Relaxed structures from a DFT study of the etch step (*Si)(*SiH)2SiH + H2O(g) → (*SiH)2SiH(OH) + *SiH (H2O breaking the Si-Si back bond) on Si(110), with one H on each top Si atom

They can include metastable forms, forms that only their symmetry keeps from distorting, and reference structures, such as a clean host or a free molecule. Many lattices were held, and may come from another functional. Learned potentials proposed many of the starting structures, and made any amorphous part.

A slab (26 H, 1 O and 60 Si atoms), relaxed in r2SCAN+rVV10 with the first 24 atoms held:
87
Lattice="11.531 0 0 0 10.8715 0 0 0 25" pbc="T T F"
H 0 0.874 6
H 3.844 0.874 6
H 7.687 0.874 6
H 1.922 3.203 6
H 5.766 3.203 6
H 9.609 3.203 6
H 0 6.309 6
H 3.844 6.309 6
H 7.687 6.309 6
H 1.922 8.639 6
H 5.766 8.639 6
H 9.609 8.639 6
Si 0 0 7.214
Si 3.844 0 7.214
Si 7.687 0 7.214
Si 1.922 4.077 7.214
Si 5.766 4.077 7.214
Si 9.609 4.077 7.214
Si 0 5.436 7.214
Si 3.844 5.436 7.214
Si 7.687 5.436 7.214
Si 1.922 9.513 7.214
Si 5.766 9.513 7.214
Si 9.609 9.513 7.214
Si 0 1.36 9.127
Si 3.843 1.36 9.125
Si 7.687 1.361 9.124
Si 1.922 2.718 9.127
Si 5.765 2.718 9.127
Si 9.609 2.718 9.127
Si 0 6.795 9.127
Si 3.844 6.795 9.127
Si 7.687 6.795 9.126
Si 1.921 8.153 9.127
Si 5.765 8.153 9.126
Si 9.609 8.152 9.127
Si -0.001 -0.001 11.044
Si 3.843 0 11.041
Si 7.686 -0.001 11.038
Si 1.923 4.077 11.045
Si 5.765 4.077 11.045
Si 9.608 4.077 11.045
Si 0 5.434 11.043
Si 3.844 5.437 11.045
Si 7.686 5.436 11.045
Si 1.921 9.513 11.044
Si 5.764 9.514 11.042
Si 9.608 9.513 11.043
Si -0.001 1.36 12.961
Si 3.843 1.353 12.962
Si 7.686 1.356 12.957
Si 1.923 2.715 12.963
Si 5.764 2.714 12.962
Si 9.607 2.716 12.963
Si 3.848 6.799 12.962
Si 7.682 6.8 12.961
Si 11.53 6.795 12.958
Si 1.922 8.152 12.962
Si 5.765 8.168 12.967
Si 9.608 8.152 12.959
Si 1.919 4.089 14.867
Si 5.765 4.088 14.867
Si 9.606 4.087 14.869
Si 3.842 5.43 14.871
Si 7.686 5.431 14.87
Si 11.528 5.428 14.867
Si 1.92 9.519 14.87
Si 5.765 9.517 14.898
Si 9.614 9.517 14.868
Si 0 10.862 14.868
Si 3.843 10.858 14.873
Si 7.692 10.854 14.861
H 3.813 0.884 16.069
H 7.733 0.89 16.052
H 11.528 0.862 16.083
H 1.91 3.221 16.084
H 5.767 3.216 16.084
H 9.605 3.218 16.085
H 3.846 6.3 16.086
H 7.683 6.301 16.085
H 11.529 6.3 16.081
H 1.917 8.648 16.085
H 5.771 8.61 16.079
H 9.611 8.646 16.083
H 6.462 0.618 17.632
O 5.871 10.864 18.066
H 5.044 0.476 18.16

A slab (26 H, 1 O and 60 Si atoms), relaxed in r2SCAN+rVV10 with the first 24 atoms held:
87
Lattice="11.531 0 0 0 10.8715 0 0 0 25" pbc="T T F"
H 0 0.874 6
H 3.844 0.874 6
H 7.687 0.874 6
H 1.922 3.203 6
H 5.766 3.203 6
H 9.609 3.203 6
H 0 6.309 6
H 3.844 6.309 6
H 7.687 6.309 6
H 1.922 8.639 6
H 5.766 8.639 6
H 9.609 8.639 6
Si 0 0 7.214
Si 3.844 0 7.214
Si 7.687 0 7.214
Si 1.922 4.077 7.214
Si 5.766 4.077 7.214
Si 9.609 4.077 7.214
Si 0 5.436 7.214
Si 3.844 5.436 7.214
Si 7.687 5.436 7.214
Si 1.922 9.513 7.214
Si 5.766 9.513 7.214
Si 9.609 9.513 7.214
Si 0.001 1.36 9.128
Si 3.839 1.357 9.126
Si 7.692 1.357 9.125
Si 1.922 2.72 9.13
Si 5.766 2.706 9.102
Si 9.611 2.719 9.129
Si 0.001 6.794 9.129
Si 3.842 6.797 9.132
Si 7.69 6.797 9.131
Si 1.919 8.155 9.129
Si 5.766 8.151 9.124
Si 9.613 8.155 9.129
Si 1.926 4.083 11.048
Si 5.767 4.077 10.992
Si 9.609 4.083 11.045
Si 7.685 5.435 11.05
Si 5.765 9.511 11.039
Si 3.84 10.863 11.04
Si 7.693 10.86 11.037
Si 0.003 0.01 11.054
Si 0.002 5.439 11.052
Si 3.849 5.435 11.052
Si 1.917 9.507 11.053
Si 9.619 9.51 11.051
Si 7.695 1.351 12.948
Si 5.765 2.678 12.856
Si 3.839 1.348 12.958
Si 0.004 1.392 12.964
Si 1.941 2.734 12.971
Si 9.596 2.731 12.966
Si 0.002 6.787 12.981
Si 3.862 6.782 12.984
Si 7.675 6.788 12.977
Si 1.93 8.143 12.972
Si 9.607 8.146 12.971
Si 5.767 8.16 12.959
H 5.775 3.613 14.013
Si 0.004 0.015 14.856
Si 1.964 4.083 14.894
Si 9.578 4.089 14.883
Si 0.008 5.396 14.881
Si 1.917 9.535 14.867
Si 5.762 9.52 14.872
Si 9.621 9.539 14.868
Si 3.845 10.868 14.879
Si 7.684 10.862 14.863
Si 3.758 5.611 15.029
Si 7.785 5.62 15.022
H 3.251 6.663 15.967
H 8.302 6.663 15.965
H 0.004 0.873 16.08
H 3.848 0.874 16.086
H 7.683 0.876 16.073
H 1.941 3.196 16.096
H 9.584 3.2 16.087
Si 5.773 4.923 16.077
H 0 6.269 16.094
H 5.773 8.635 16.078
H 1.883 8.696 16.101
H 9.643 8.703 16.104
O 5.698 3.307 16.439
H 6.523 2.813 16.473
H 5.781 5.689 17.359

A slab (26 H, 1 O and 60 Si atoms), relaxed in r2SCAN+rVV10 with the first 24 atoms held:
87
Lattice="11.531 0 0 0 10.8715 0 0 0 25" pbc="T T F"
H 0 0.874 6
H 3.844 0.874 6
H 7.687 0.874 6
H 1.922 3.203 6
H 5.766 3.203 6
H 9.609 3.203 6
H 0 6.309 6
H 3.844 6.309 6
H 7.687 6.309 6
H 1.922 8.639 6
H 5.766 8.639 6
H 9.609 8.639 6
Si 0 0 7.214
Si 3.844 0 7.214
Si 7.687 0 7.214
Si 1.922 4.077 7.214
Si 5.766 4.077 7.214
Si 9.609 4.077 7.214
Si 0 5.436 7.214
Si 3.844 5.436 7.214
Si 7.687 5.436 7.214
Si 1.922 9.513 7.214
Si 5.766 9.513 7.214
Si 9.609 9.513 7.214
Si 0 1.36 9.127
Si 3.843 1.36 9.125
Si 7.687 1.36 9.125
Si 1.922 2.718 9.127
Si 5.765 2.718 9.126
Si 9.608 2.718 9.128
Si 0 6.795 9.126
Si 3.844 6.795 9.126
Si 7.686 6.795 9.127
Si 1.921 8.152 9.126
Si 5.765 8.153 9.127
Si 9.609 8.152 9.127
Si 1.923 4.079 11.045
Si 5.765 4.078 11.044
Si 9.607 4.078 11.045
Si -0.001 5.434 11.043
Si 3.845 5.438 11.046
Si 7.685 5.438 11.046
Si 1.921 9.512 11.043
Si 5.765 9.512 11.046
Si 9.609 9.512 11.044
Si -0.001 10.87 11.043
Si 3.843 10.869 11.039
Si 7.686 10.869 11.038
Si 0 1.359 12.96
Si 3.842 1.356 12.955
Si 7.687 1.356 12.954
Si 1.922 2.716 12.961
Si 5.764 2.714 12.959
Si 9.608 2.716 12.961
Si 0 6.792 12.96
Si 3.85 6.8 12.963
Si 7.681 6.801 12.964
Si 1.921 8.149 12.959
Si 9.609 8.15 12.961
Si 5.765 8.173 12.978
Si 1.922 4.084 14.869
Si 5.765 4.084 14.866
Si 9.608 4.084 14.868
Si -0.001 5.424 14.869
Si 3.843 5.427 14.869
Si 7.687 5.426 14.869
Si 1.918 9.516 14.866
Si 5.764 9.531 14.907
Si 9.613 9.518 14.868
Si 0.001 10.861 14.867
Si 3.835 10.862 14.864
Si 7.695 10.862 14.862
H 7.75 0.901 16.049
H 0.005 0.858 16.084
H 3.78 0.897 16.053
H 1.924 3.214 16.085
H 5.764 3.21 16.081
H 9.606 3.214 16.084
H -0.001 6.296 16.083
H 3.845 6.293 16.087
H 7.686 6.292 16.087
H 1.92 8.648 16.083
H 5.766 8.635 16.097
H 9.609 8.651 16.085
H 6.481 0.794 17.7
H 4.976 0.717 17.88
O 5.786 0.224 18.046

A slab (26 H, 1 O and 60 Si atoms), relaxed in r2SCAN+rVV10 with the first 24 atoms held:
87
Lattice="11.531 0 0 0 10.8715 0 0 0 25" pbc="T T F"
H 0 0.874 6
H 3.844 0.874 6
H 7.687 0.874 6
H 1.922 3.203 6
H 5.766 3.203 6
H 9.609 3.203 6
H 0 6.309 6
H 3.844 6.309 6
H 7.687 6.309 6
H 1.922 8.639 6
H 5.766 8.639 6
H 9.609 8.639 6
Si 0 0 7.214
Si 3.844 0 7.214
Si 7.687 0 7.214
Si 1.922 4.077 7.214
Si 5.766 4.077 7.214
Si 9.609 4.077 7.214
Si 0 5.436 7.214
Si 3.844 5.436 7.214
Si 7.687 5.436 7.214
Si 1.922 9.513 7.214
Si 5.766 9.513 7.214
Si 9.609 9.513 7.214
Si 0.001 1.359 9.127
Si 3.844 1.359 9.126
Si 7.688 1.359 9.127
Si 1.922 2.717 9.126
Si 5.766 2.716 9.124
Si 9.61 2.717 9.127
Si 0 6.796 9.126
Si 3.844 6.796 9.126
Si 7.687 6.797 9.126
Si 1.922 8.154 9.128
Si 5.765 8.154 9.127
Si 9.61 8.154 9.127
Si 3.843 0 11.045
Si 1.922 4.079 11.042
Si 5.765 4.079 11.038
Si 9.61 4.078 11.043
Si 0.001 5.437 11.044
Si 3.844 5.436 11.043
Si 7.688 5.436 11.042
Si 1.923 9.511 11.047
Si 5.764 9.511 11.047
Si 9.61 9.514 11.044
Si 0.002 10.87 11.044
Si 7.686 10.87 11.044
Si 0.002 1.361 12.96
Si 3.843 1.364 12.96
Si 7.687 1.361 12.96
Si 1.922 2.724 12.962
Si 5.767 2.722 12.954
Si 9.61 2.717 12.96
Si 0 6.796 12.962
Si 3.844 6.779 12.971
Si 7.686 6.798 12.959
Si 1.927 8.148 12.966
Si 5.76 8.149 12.964
Si 9.609 8.154 12.961
Si 1.919 4.087 14.874
Si 5.773 4.093 14.86
Si 9.61 4.085 14.867
Si 3.844 5.426 14.9
Si 7.693 5.432 14.867
Si 11.53 5.429 14.871
Si 1.922 9.521 14.872
Si 5.765 9.522 14.871
Si 9.608 9.522 14.868
Si -0.001 10.861 14.866
Si 3.844 10.865 14.867
Si 7.686 10.864 14.869
H 5.822 3.184 16.05
H 3.845 0.868 16.083
H 7.684 0.864 16.084
H 11.523 0.86 16.081
H 1.885 3.19 16.07
H 9.604 3.213 16.08
H 3.85 6.33 16.083
H 7.691 6.302 16.082
H 11.527 6.3 16.085
H 1.926 8.653 16.089
H 5.763 8.655 16.089
H 9.608 8.652 16.083
H 4.545 3.392 17.646
O 3.961 4.047 18.043
H 3.127 3.582 18.161

A slab (26 H, 1 O and 60 Si atoms), relaxed in r2SCAN+rVV10 with the first 24 atoms held:
87
Lattice="11.531 0 0 0 10.8715 0 0 0 25" pbc="T T F"
H 0 0.874 6
H 3.844 0.874 6
H 7.687 0.874 6
H 1.922 3.203 6
H 5.766 3.203 6
H 9.609 3.203 6
H 0 6.31 6
H 3.844 6.31 6
H 7.687 6.31 6
H 1.922 8.639 6
H 5.766 8.639 6
H 9.609 8.639 6
Si 0 0 7.214
Si 3.844 0 7.214
Si 7.687 0 7.214
Si 1.922 4.077 7.214
Si 5.766 4.077 7.214
Si 9.609 4.077 7.214
Si 0 5.436 7.214
Si 3.844 5.436 7.214
Si 7.687 5.436 7.214
Si 1.922 9.513 7.214
Si 5.766 9.513 7.214
Si 9.609 9.513 7.214
Si 0 1.36 9.127
Si 3.84 1.359 9.125
Si 7.692 1.359 9.125
Si 1.921 2.72 9.129
Si 5.766 2.709 9.111
Si 9.611 2.72 9.129
Si 0 6.793 9.128
Si 3.842 6.797 9.132
Si 7.689 6.797 9.132
Si 1.918 8.154 9.129
Si 5.766 8.151 9.123
Si 9.613 8.154 9.129
Si 1.924 4.083 11.046
Si 5.766 4.084 11.006
Si 9.608 4.083 11.046
Si 5.765 9.511 11.037
Si 3.838 10.859 11.033
Si 7.693 10.859 11.033
Si 0.001 0.011 11.053
Si 0 5.441 11.053
Si 3.845 5.438 11.053
Si 7.688 5.438 11.054
Si 1.913 9.507 11.051
Si 9.619 9.508 11.05
Si 3.83 1.342 12.948
Si 7.701 1.342 12.948
Si 5.765 2.661 12.859
Si 0 1.393 12.963
Si 1.937 2.735 12.969
Si 9.594 2.735 12.97
Si 0 6.788 12.982
Si 3.857 6.786 12.982
Si 7.675 6.789 12.981
Si 1.927 8.147 12.973
Si 9.606 8.149 12.972
Si 5.765 8.156 12.954
H 5.766 3.561 14.056
Si 0.001 0.021 14.858
Si 1.958 4.087 14.891
Si 9.571 4.088 14.891
Si -0.001 5.395 14.879
Si 1.911 9.538 14.871
Si 5.765 9.515 14.865
Si 9.622 9.539 14.871
Si 3.846 10.86 14.867
Si 7.685 10.859 14.867
Si 3.753 5.614 15.026
Si 7.782 5.622 15.026
H 5.807 2.682 15.982
H 3.232 6.663 15.96
H 8.309 6.67 15.959
H 0.002 0.88 16.08
H 3.866 0.883 16.067
H 7.664 0.882 16.067
H 1.94 3.197 16.09
H 9.586 3.198 16.091
Si 5.77 4.944 16.101
H -0.001 6.269 16.092
H 5.765 8.632 16.073
H 1.884 8.7 16.105
H 9.649 8.701 16.105
O 5.787 3.381 16.642
H 5.763 5.725 17.368
